Relaxed surfaces of Ba4Ir2O9 (P321)

Miller indices refer to the conventional cell with roughly a = 10.2 Å, c = 8.4 Å. A slab's termination, or an adsorbate's site, needn't be the most stable one. Unless it was free, the lattice is the bulk crystal's, which may come from another functional.

A (0001) slab (24 Ba, 12 Ir and 54 O atoms), relaxed in RPBE with the first 40 atoms held:
90
Lattice="10.1938 0 0 0 17.6737 0 0 0 23.4856" pbc="T T F"
O 1.492 0.002 10.316
Ba 6.841 0.002 10.316
O 9.444 1.298 10.317
Ba 1.674 2.908 10.319
Ba 6.771 5.933 10.313
O 4.347 7.543 10.315
Ba 1.745 8.839 10.316
O 6.588 8.839 10.316
O 4.347 10.135 10.317
Ba 6.771 11.744 10.319
Ba 1.674 14.77 10.313
O 9.444 16.379 10.315
O 4.191 1.573 10.519
O 6.733 2.852 10.522
O 4.353 4.413 10.519
O 9.288 10.41 10.519
O 1.636 11.689 10.522
O 9.45 13.25 10.519
Ir 0 5.896 11.125
Ir 5.097 14.733 11.125
Ir 10.191 0.001 11.738
Ir 5.094 8.838 11.738
Ba 8.585 2.958 12.494
O 0.909 4.572 12.491
O 8.599 5.769 12.493
Ba 3.35 5.961 12.494
O 0.687 7.341 12.492
Ba 8.457 8.759 12.494
Ba 3.488 11.795 12.494
O 6.006 13.409 12.491
O 3.502 14.605 12.493
Ba 8.447 14.798 12.494
O 5.784 16.178 12.492
Ba 3.36 17.596 12.494
O 8.5 0.06 12.729
O 0.899 1.44 12.727
O 5.892 7.346 12.732
O 3.404 8.896 12.729
O 5.996 10.277 12.727
O 0.796 16.183 12.732
O 0.767 1.475 7.965
O 5.984 7.441 7.964
O 3.435 8.78 7.967
O 5.864 10.311 7.965
O 0.887 16.278 7.964
O 8.532 17.617 7.967
Ba 3.398 0.362 8.223
Ba 8.181 2.77 8.222
Ba 3.712 5.707 8.227
Ba 8.495 9.199 8.223
Ba 3.084 11.607 8.222
Ba 8.809 14.544 8.227
O 5.813 1.488 8.329
O 3.476 3.053 8.33
O 6.001 4.298 8.333
O 0.716 10.325 8.329
O 8.573 11.89 8.33
O 0.904 13.134 8.333
Ir 10.191 0.005 8.87
Ir 5.094 8.842 8.87
Ir 5.097 2.943 9.452
Ir 0 11.78 9.452
O 9.442 4.447 10.093
O 1.642 5.965 10.107
O 9.325 7.266 10.079
O 4.345 13.284 10.093
O 6.738 14.802 10.107
O 4.228 16.102 10.079
Ir 0.019 5.878 13.777
Ir 5.116 14.715 13.777
O 6.186 3.797 13.892
O 1.089 12.634 13.892
O 3.713 2.1 14.272
O 8.81 10.937 14.272
O 1.815 5.83 14.825
O 6.912 14.667 14.825
Ba 1.426 3.267 14.891
O 9.348 4.388 14.859
Ba 7.276 5.945 14.899
O 9.356 7.373 14.871
Ba 6.523 12.104 14.891
O 4.251 13.225 14.859
Ba 2.179 14.782 14.899
O 4.259 16.21 14.871
Ir 5.329 2.6 14.975
Ba 1.54 8.327 14.969
Ir 0.232 11.437 14.975
Ba 6.637 17.164 14.969
O 6.021 1.9 16.449
O 0.923 10.737 16.449

A (0001) slab (24 Ba, 12 Ir and 54 O atoms), relaxed in RPBE with the first 50 atoms held:
90
Lattice="10.1938 0 0 0 17.6737 0 0 0 23.4856" pbc="T T F"
O 0.767 1.475 6.715
O 5.984 7.441 6.714
O 3.435 8.78 6.717
O 5.864 10.311 6.715
O 0.887 16.278 6.714
O 8.532 17.617 6.717
Ba 3.398 0.362 6.973
Ba 8.181 2.77 6.972
Ba 3.712 5.707 6.977
Ba 8.495 9.199 6.973
Ba 3.084 11.607 6.972
Ba 8.809 14.544 6.977
O 5.813 1.488 7.079
O 3.476 3.053 7.08
O 6.001 4.298 7.083
O 0.716 10.325 7.079
O 8.573 11.89 7.08
O 0.904 13.134 7.083
Ir 10.191 0.005 7.62
Ir 5.094 8.842 7.62
Ir 5.097 2.943 8.202
Ir 0 11.78 8.202
O 9.442 4.447 8.843
O 9.325 7.266 8.829
O 4.345 13.284 8.843
O 4.228 16.102 8.829
O 1.642 5.965 8.857
O 6.738 14.802 8.857
O 1.492 0.002 9.066
Ba 6.841 0.002 9.066
O 9.444 1.298 9.067
Ba 1.674 2.908 9.069
Ba 6.771 5.933 9.063
O 4.347 7.543 9.065
Ba 1.745 8.839 9.066
O 6.588 8.839 9.066
O 4.347 10.135 9.067
Ba 6.771 11.744 9.069
Ba 1.674 14.77 9.063
O 9.444 16.379 9.065
O 4.191 1.573 9.269
O 6.733 2.852 9.272
O 4.353 4.413 9.269
O 9.288 10.41 9.269
O 1.636 11.689 9.272
O 9.45 13.25 9.269
Ir 0 5.896 9.875
Ir 5.097 14.733 9.875
Ir 10.191 0.001 10.488
Ir 5.094 8.838 10.488
Ba 3.351 5.941 11.095
Ba 8.448 14.778 11.095
Ba 8.507 2.997 11.155
O 0.896 4.424 11.154
O 8.515 5.875 11.178
O 0.815 7.391 11.16
Ba 8.483 8.812 11.179
Ba 3.41 11.834 11.155
O 5.993 13.261 11.154
O 3.418 14.712 11.178
O 5.912 16.227 11.16
Ba 3.386 17.649 11.179
O 8.526 0.052 11.535
O 0.849 1.406 11.525
O 5.857 7.369 11.538
O 3.43 8.889 11.535
O 5.945 10.243 11.525
O 0.76 16.206 11.538
Ir 0.036 5.879 12.392
Ir 5.133 14.715 12.392
O 6.124 3.854 12.635
O 1.027 12.691 12.635
O 8.814 10.925 13.05
O 3.717 2.088 13.05
O 1.794 5.792 13.438
O 6.891 14.629 13.438
Ba 1.378 3.228 13.537
O 9.326 4.44 13.476
Ba 7.262 6.026 13.547
O 9.43 7.372 13.482
Ba 6.474 12.065 13.537
O 4.23 13.277 13.476
Ba 2.165 14.863 13.547
O 4.333 16.209 13.482
Ba 1.655 8.32 13.585
Ba 6.752 17.157 13.585
Ir 5.353 2.589 13.702
Ir 0.256 11.425 13.703
O 6.117 1.853 15.118
O 1.02 10.69 15.118

A (0001) slab with H added as an adsorbate (24 Ba, 1 H, 12 Ir and 54 O atoms, net moment 4.1 μB), relaxed in RPBE with the first 42 atoms held:
91
Lattice="10.1938 0 0 0 17.6737 0 0 0 23.4856" pbc="T T F"
O 6.021 1.9 5.787
O 0.923 10.737 5.786
Ir 5.329 2.6 7.261
Ba 1.426 3.267 7.345
Ba 7.276 5.945 7.337
Ba 1.54 8.327 7.267
Ir 0.232 11.437 7.26
Ba 6.523 12.104 7.345
Ba 2.179 14.782 7.337
Ba 6.637 17.164 7.267
O 9.348 4.388 7.376
O 1.815 5.83 7.411
O 9.356 7.373 7.365
O 4.251 13.225 7.376
O 6.912 14.667 7.411
O 4.259 16.21 7.365
O 3.713 2.1 7.964
O 8.81 10.937 7.964
O 6.186 3.797 8.343
O 1.089 12.634 8.343
Ir 0.019 5.878 8.458
Ir 5.116 14.715 8.458
O 8.5 0.06 9.507
O 0.899 1.44 9.508
O 5.892 7.346 9.503
O 3.404 8.896 9.507
O 5.996 10.277 9.508
O 0.796 16.183 9.503
Ba 8.585 2.958 9.742
O 0.909 4.572 9.745
O 8.599 5.769 9.743
Ba 3.35 5.961 9.742
O 0.687 7.341 9.744
Ba 8.457 8.759 9.742
Ba 3.488 11.795 9.742
O 6.006 13.409 9.745
O 3.502 14.605 9.743
Ba 8.447 14.798 9.742
O 5.784 16.178 9.744
Ba 3.36 17.596 9.742
Ir 10.191 0.001 10.498
Ir 5.094 8.838 10.498
Ir 0.007 5.894 11.102
Ir 5.104 14.728 11.098
O 4.189 1.557 11.633
O 4.389 4.403 11.614
O 9.299 10.39 11.636
O 1.662 11.637 11.628
O 9.478 13.235 11.615
O 6.755 2.791 11.656
O 1.522 0.008 11.896
O 9.425 1.305 11.903
Ba 1.644 2.952 11.908
Ba 6.85 5.9 11.909
O 4.349 7.524 11.907
Ba 1.696 8.786 11.873
O 6.629 8.849 11.889
O 4.328 10.126 11.904
Ba 6.759 11.804 11.918
Ba 1.741 14.763 11.878
O 9.444 16.339 11.889
Ba 6.804 17.604 11.923
O 1.655 5.957 12.134
O 4.341 13.275 12.147
O 6.751 14.767 12.134
O 9.438 4.448 12.151
O 9.348 7.273 12.17
O 4.246 16.095 12.173
Ir 5.105 2.919 12.694
Ir 0.023 11.765 12.69
Ir 5.194 8.826 13.321
Ir 0.002 17.664 13.338
O 5.793 1.467 13.847
O 3.482 3.047 13.821
O 6.013 4.259 13.828
O 0.748 10.306 13.824
O 8.612 11.883 13.833
O 0.932 13.119 13.807
Ba 3.743 5.667 13.941
Ba 3.122 11.634 13.91
Ba 3.389 0.357 13.969
Ba 8.173 2.731 13.979
Ba 8.516 9.203 13.957
Ba 8.848 14.533 13.956
O 5.99 7.372 14.235
O 5.84 10.35 14.24
O 0.901 16.267 14.237
O 8.54 17.583 14.245
O 0.758 1.459 14.252
O 3.557 8.715 14.596
H 3.946 8.728 15.489

A (0001) slab with H added as an adsorbate (24 Ba, 1 H, 12 Ir and 54 O atoms, net moment 0.9 μB), relaxed in RPBE with the first 50 atoms held:
91
Lattice="10.1938 0 0 0 17.6737 0 0 0 23.4856" pbc="T T F"
O 0.767 1.475 6.715
O 5.984 7.441 6.714
O 3.435 8.78 6.717
O 5.864 10.311 6.715
O 0.887 16.278 6.714
O 8.532 17.617 6.717
Ba 3.398 0.362 6.973
Ba 8.181 2.77 6.972
Ba 3.712 5.707 6.977
Ba 8.495 9.199 6.973
Ba 3.084 11.607 6.972
Ba 8.809 14.544 6.977
O 5.813 1.488 7.079
O 3.476 3.053 7.08
O 6.001 4.298 7.083
O 0.716 10.325 7.079
O 8.573 11.89 7.08
O 0.904 13.134 7.083
Ir 10.191 0.005 7.62
Ir 5.094 8.842 7.62
Ir 5.097 2.943 8.202
Ir 0 11.78 8.202
O 9.442 4.447 8.843
O 9.325 7.266 8.829
O 4.345 13.284 8.843
O 4.228 16.102 8.829
O 1.642 5.965 8.857
O 6.738 14.802 8.857
O 1.492 0.002 9.066
Ba 6.841 0.002 9.066
O 9.444 1.298 9.067
Ba 1.674 2.908 9.069
Ba 6.771 5.933 9.063
O 4.347 7.543 9.065
Ba 1.745 8.839 9.066
O 6.588 8.839 9.066
O 4.347 10.135 9.067
Ba 6.771 11.744 9.069
Ba 1.674 14.77 9.063
O 9.444 16.379 9.065
O 4.191 1.573 9.269
O 6.733 2.852 9.272
O 4.353 4.413 9.269
O 9.288 10.41 9.269
O 1.636 11.689 9.272
O 9.45 13.25 9.269
Ir 0 5.896 9.875
Ir 5.097 14.733 9.875
Ir 10.191 0.001 10.488
Ir 5.094 8.838 10.488
Ba 8.503 2.989 11.145
Ba 3.346 5.938 11.117
Ba 3.427 11.905 11.141
Ba 8.439 14.785 11.091
O 0.893 4.428 11.157
O 8.507 5.859 11.16
O 0.842 7.391 11.186
Ba 8.451 8.796 11.175
O 5.996 13.26 11.154
O 3.413 14.718 11.181
O 5.914 16.233 11.155
Ba 3.387 17.649 11.178
O 8.527 0.051 11.538
O 0.848 1.407 11.524
O 0.759 16.204 11.539
O 5.809 7.323 11.552
O 5.838 10.243 11.651
O 3.501 8.947 11.936
Ir 0.009 5.86 12.389
Ir 5.137 14.723 12.391
O 6.112 3.785 12.598
H 4.14 9.322 12.581
O 1.075 12.652 12.687
O 8.821 10.92 12.998
O 3.682 2.072 13.079
O 6.895 14.646 13.433
Ba 1.338 3.2 13.541
O 9.289 4.424 13.454
O 1.744 5.763 13.48
Ba 7.168 6.002 13.488
O 9.335 7.343 13.484
Ba 6.49 12.067 13.541
O 4.241 13.295 13.486
O 4.337 16.216 13.479
Ba 2.167 14.875 13.55
Ba 6.757 17.167 13.583
Ir 5.327 2.566 13.709
Ir 0.223 11.433 13.741
Ba 1.437 8.235 13.823
O 6.097 1.864 15.138
O 0.859 10.716 15.229

A (0001) slab (24 Ba, 12 Ir and 54 O atoms), relaxed in RPBE with the first 42 atoms held:
90
Lattice="10.1938 0 0 0 17.6737 0 0 0 23.4856" pbc="T T F"
O 6.021 1.9 5.787
O 0.923 10.737 5.786
Ir 5.329 2.6 7.261
Ba 1.426 3.267 7.345
Ba 7.276 5.945 7.337
Ba 1.54 8.327 7.267
Ir 0.232 11.437 7.26
Ba 6.523 12.104 7.345
Ba 2.179 14.782 7.337
Ba 6.637 17.164 7.267
O 9.348 4.388 7.376
O 1.815 5.83 7.411
O 9.356 7.373 7.365
O 4.251 13.225 7.376
O 6.912 14.667 7.411
O 4.259 16.21 7.365
O 3.713 2.1 7.964
O 8.81 10.937 7.964
O 6.186 3.797 8.343
O 1.089 12.634 8.343
Ir 0.019 5.878 8.458
Ir 5.116 14.715 8.458
O 8.5 0.06 9.507
O 0.899 1.44 9.508
O 5.892 7.346 9.503
O 3.404 8.896 9.507
O 5.996 10.277 9.508
O 0.796 16.183 9.503
Ba 8.585 2.958 9.742
O 0.909 4.572 9.745
O 8.599 5.769 9.743
Ba 3.35 5.961 9.742
O 0.687 7.341 9.744
Ba 8.457 8.759 9.742
Ba 3.488 11.795 9.742
O 6.006 13.409 9.745
O 3.502 14.605 9.743
Ba 8.447 14.798 9.742
O 5.784 16.178 9.744
Ba 3.36 17.596 9.742
Ir 10.191 0.001 10.498
Ir 5.094 8.838 10.498
Ir 0.004 5.891 11.109
Ir 5.101 14.728 11.108
O 4.183 1.563 11.645
O 4.38 4.406 11.618
O 9.279 10.399 11.646
O 9.477 13.242 11.619
O 6.749 2.796 11.659
O 1.652 11.632 11.661
O 1.521 0.007 11.896
O 9.424 1.306 11.901
Ba 1.65 2.953 11.912
Ba 6.832 5.912 11.894
O 4.344 7.505 11.889
Ba 1.704 8.781 11.926
O 6.617 8.845 11.897
O 4.326 10.144 11.901
Ba 6.745 11.791 11.912
Ba 1.736 14.747 11.895
O 9.442 16.341 11.889
Ba 6.803 17.616 11.925
O 9.432 4.443 12.146
O 1.648 5.939 12.138
O 4.335 13.281 12.146
O 6.745 14.775 12.137
O 9.341 7.263 12.171
O 4.246 16.101 12.17
Ir 5.099 2.931 12.701
Ir 0.001 11.767 12.702
Ir 5.095 8.831 13.337
Ir 0 17.665 13.337
O 3.48 3.063 13.83
O 6.009 4.281 13.827
O 8.575 11.899 13.831
O 0.911 13.116 13.829
O 5.792 1.482 13.856
O 0.693 10.318 13.857
Ba 3.388 0.369 13.977
Ba 8.168 2.743 13.979
Ba 3.739 5.699 13.965
Ba 8.482 9.206 13.979
Ba 3.071 11.579 13.981
Ba 8.834 14.534 13.964
O 0.759 1.46 14.248
O 5.994 7.436 14.239
O 3.439 8.753 14.242
O 5.852 10.3 14.249
O 0.9 16.269 14.236
O 8.538 17.588 14.241

A (0001) slab with S added as an adsorbate (24 Ba, 12 Ir, 54 O and 1 S atoms, net moment 0.3 μB), relaxed in RPBE with the first 50 atoms held:
91
Lattice="10.1938 0 0 0 17.6737 0 0 0 23.4856" pbc="T T F"
O 0.767 1.475 6.715
O 5.984 7.441 6.714
O 3.435 8.78 6.717
O 5.864 10.311 6.715
O 0.887 16.278 6.714
O 8.532 17.617 6.717
Ba 3.398 0.362 6.973
Ba 8.181 2.77 6.972
Ba 3.712 5.707 6.977
Ba 8.495 9.199 6.973
Ba 3.084 11.607 6.972
Ba 8.809 14.544 6.977
O 5.813 1.488 7.079
O 3.476 3.053 7.08
O 6.001 4.298 7.083
O 0.716 10.325 7.079
O 8.573 11.89 7.08
O 0.904 13.134 7.083
Ir 10.191 0.005 7.62
Ir 5.094 8.842 7.62
Ir 5.097 2.943 8.202
Ir 0 11.78 8.202
O 9.442 4.447 8.843
O 9.325 7.266 8.829
O 4.345 13.284 8.843
O 4.228 16.102 8.829
O 1.642 5.965 8.857
O 6.738 14.802 8.857
O 1.492 0.002 9.066
Ba 6.841 0.002 9.066
O 9.444 1.298 9.067
Ba 1.674 2.908 9.069
Ba 6.771 5.933 9.063
O 4.347 7.543 9.065
Ba 1.745 8.839 9.066
O 6.588 8.839 9.066
O 4.347 10.135 9.067
Ba 6.771 11.744 9.069
Ba 1.674 14.77 9.063
O 9.444 16.379 9.065
O 4.191 1.573 9.269
O 6.733 2.852 9.272
O 4.353 4.413 9.269
O 9.288 10.41 9.269
O 1.636 11.689 9.272
O 9.45 13.25 9.269
Ir 0 5.896 9.875
Ir 5.097 14.733 9.875
Ir 10.191 0.001 10.488
Ir 5.094 8.838 10.488
Ba 8.525 3.007 11.14
O 0.904 4.421 11.147
Ba 3.36 5.942 11.097
Ba 8.437 14.795 11.104
O 8.527 5.883 11.182
O 0.816 7.387 11.163
Ba 8.483 8.802 11.191
Ba 3.412 11.837 11.159
O 6.002 13.266 11.153
O 3.415 14.713 11.176
O 5.9 16.229 11.154
Ba 3.374 17.616 11.176
O 8.527 0.056 11.52
O 0.861 1.408 11.517
O 5.864 7.385 11.525
O 3.429 8.893 11.531
O 5.939 10.25 11.521
O 0.768 16.209 11.536
Ir 0.051 5.869 12.391
Ir 5.132 14.719 12.391
O 6.08 3.965 12.472
O 1.039 12.675 12.641
O 8.812 10.92 13.046
O 3.712 1.835 13.281
O 1.804 5.77 13.438
O 6.881 14.659 13.436
O 9.352 4.413 13.467
O 9.447 7.354 13.497
Ba 6.484 12.082 13.544
O 4.234 13.277 13.472
O 4.32 16.183 13.486
Ir 5.235 2.799 13.591
Ba 1.376 3.188 13.55
Ba 7.313 5.966 13.616
Ba 1.663 8.302 13.602
Ba 2.154 14.856 13.565
Ba 6.714 17.22 13.631
Ir 0.255 11.411 13.701
O 1.015 10.676 15.118
S 6.162 2.549 15.488
O 7.197 1.383 15.631

A (0001) slab (24 Ba, 12 Ir and 54 O atoms, net moment 0.5 μB), relaxed in RPBE with the first 50 atoms held:
90
Lattice="10.1938 0 0 0 17.6737 0 0 0 23.4856" pbc="T T F"
O 0.767 1.475 6.715
O 5.984 7.441 6.714
O 3.435 8.78 6.717
O 5.864 10.311 6.715
O 0.887 16.278 6.714
O 8.532 17.617 6.717
Ba 3.398 0.362 6.973
Ba 8.181 2.77 6.972
Ba 3.712 5.707 6.977
Ba 8.495 9.199 6.973
Ba 3.084 11.607 6.972
Ba 8.809 14.544 6.977
O 5.813 1.488 7.079
O 3.476 3.053 7.08
O 6.001 4.298 7.083
O 0.716 10.325 7.079
O 8.573 11.89 7.08
O 0.904 13.134 7.083
Ir 10.191 0.005 7.62
Ir 5.094 8.842 7.62
Ir 5.097 2.943 8.202
Ir 0 11.78 8.202
O 9.442 4.447 8.843
O 9.325 7.266 8.829
O 4.345 13.284 8.843
O 4.228 16.102 8.829
O 1.642 5.965 8.857
O 6.738 14.802 8.857
O 1.492 0.002 9.066
Ba 6.841 0.002 9.066
O 9.444 1.298 9.067
Ba 1.674 2.908 9.069
Ba 6.771 5.933 9.063
O 4.347 7.543 9.065
Ba 1.745 8.839 9.066
O 6.588 8.839 9.066
O 4.347 10.135 9.067
Ba 6.771 11.744 9.069
Ba 1.674 14.77 9.063
O 9.444 16.379 9.065
O 4.191 1.573 9.269
O 6.733 2.852 9.272
O 4.353 4.413 9.269
O 9.288 10.41 9.269
O 1.636 11.689 9.272
O 9.45 13.25 9.269
Ir 0 5.896 9.875
Ir 5.097 14.733 9.875
Ir 10.191 0.001 10.488
Ir 5.094 8.838 10.488
Ba 8.603 2.989 11.105
O 0.867 4.471 11.124
Ba 3.298 5.892 11.136
Ba 8.427 14.818 11.113
O 5.899 16.215 11.133
O 8.53 5.804 11.185
O 0.796 7.375 11.183
Ba 8.457 8.821 11.177
Ba 3.406 11.858 11.16
O 6.002 13.32 11.193
O 3.432 14.733 11.185
Ba 3.437 17.632 11.16
O 8.514 0.052 11.443
O 0.882 1.378 11.514
O 5.858 7.343 11.545
O 5.932 10.254 11.516
O 0.786 16.214 11.532
O 3.427 8.871 11.554
Ir 0.041 5.851 12.429
Ir 5.133 14.787 12.426
O 1.044 12.744 12.621
O 6.181 3.497 12.8
O 8.785 10.999 12.966
O 6.86 14.742 13.445
O 9.354 4.415 13.464
O 1.665 5.906 13.467
Ba 7.251 5.961 13.5
O 9.386 7.347 13.474
O 4.227 13.352 13.493
O 4.312 16.189 13.471
Ir 4.831 2.685 13.59
Ba 1.643 8.414 13.565
Ba 6.476 12.15 13.576
Ba 2.073 14.941 13.575
Ir 0.219 11.482 13.655
Ba 7.201 17.446 13.883
Ba 0.591 2.27 14.176
O 3.433 1.96 14.334
O 9.16 0.73 14.707
O 0.948 10.742 15.087
